Computed properties of Bi2SeO6 (Ccce)

The starting structure is a guess, made by putting other elements into another crystal's structure, and relaxing or resizing it with learned potentials.

Method
The geometry is from HSE06 (our DFT code, 420 eV cutoff) under symmetry constraints. Single-point runs followed with the hybrid HISS+SOC (our DFT code). Values from r2SCAN (our DFT code) and the machine-learned potential SevenNet-0 follow a separate relaxation.

Computing times, on virtual CPUs of a shared AMD EPYC server
Method | k-points | One run
HSE06 (our DFT code) | 4×4×4 | 54 s on 4 CPUs
HSE06 (VASP) | 3×3×3 | not given
r2SCAN (our DFT code) | 4×4×4 | 59 s on 1 CPU
SCAN+rVV10 (VASP) | 4×4×4 | not given
r2SCAN+D3(BJ)-ATM (our DFT code) | 4×4×4 | 54 s on 1 CPU
HISS+SOC (our DFT code) | 3×3×3 | 4.9 min on 6 CPUs
SevenNet-0 | n/a | under 1 s on 1 CPU
One run is the wall time to compute the 18-atom cell from scratch, at fixed geometry with those k-points, plus any analysis of its bands, orbitals and charges, which differs between methods. Semilocal runs correct the energies, forces and stresses of HSE06 (VASP) and HISS+SOC (our DFT code) for a coarse k-mesh, and a single run's time leaves them out.

HISS is a doubly range-separated hybrid on PBE, with exact exchange only at middle range.

Properties
Property | Method and value
Band gap (eV) | HSE06 gives 3.58, r2SCAN gives 2.74, HISS+SOC gives 3.55
Formation energy (eV/atom) | HSE06 gives −0.948, r2SCAN gives −1.090, SevenNet-0 gives −1.056
Volume per atom (Å³) | HSE06 gives 13.87, r2SCAN gives 13.91, SevenNet-0 gives 14.41
Bulk modulus (GPa) | SevenNet-0 gives 100
Harmonic-mean electron mass (m_e) | r2SCAN gives 0.486, HISS+SOC gives 0.601
Shear modulus (GPa) | SevenNet-0 gives 29
Debye temperature from elasticity (K) | SevenNet-0 gives 269
Highest TO phonon at Γ (cm⁻¹) | SevenNet-0 gives 796

In HSE06 the gap is nearly direct.

Stability
At 0 K, PBEsol in our DFT code finds no imaginary vibration at the zone centre.

Structure
The crystal is orthorhombic, Ccce (No. 68, origin choice 1), with a = 5.718 Å, b = 15.225 Å, c = 5.737 Å. Its sites are O 8h (1/4, 1/4, 0.238), 16i (0.344, 0.0693, 0.344); Se 4a (0, 0, 0); Bi 8f (0, 0.3283, 0). Bi has 8 O at 2.31 to 2.67 Å; Se has 4 O at 1.64 Å.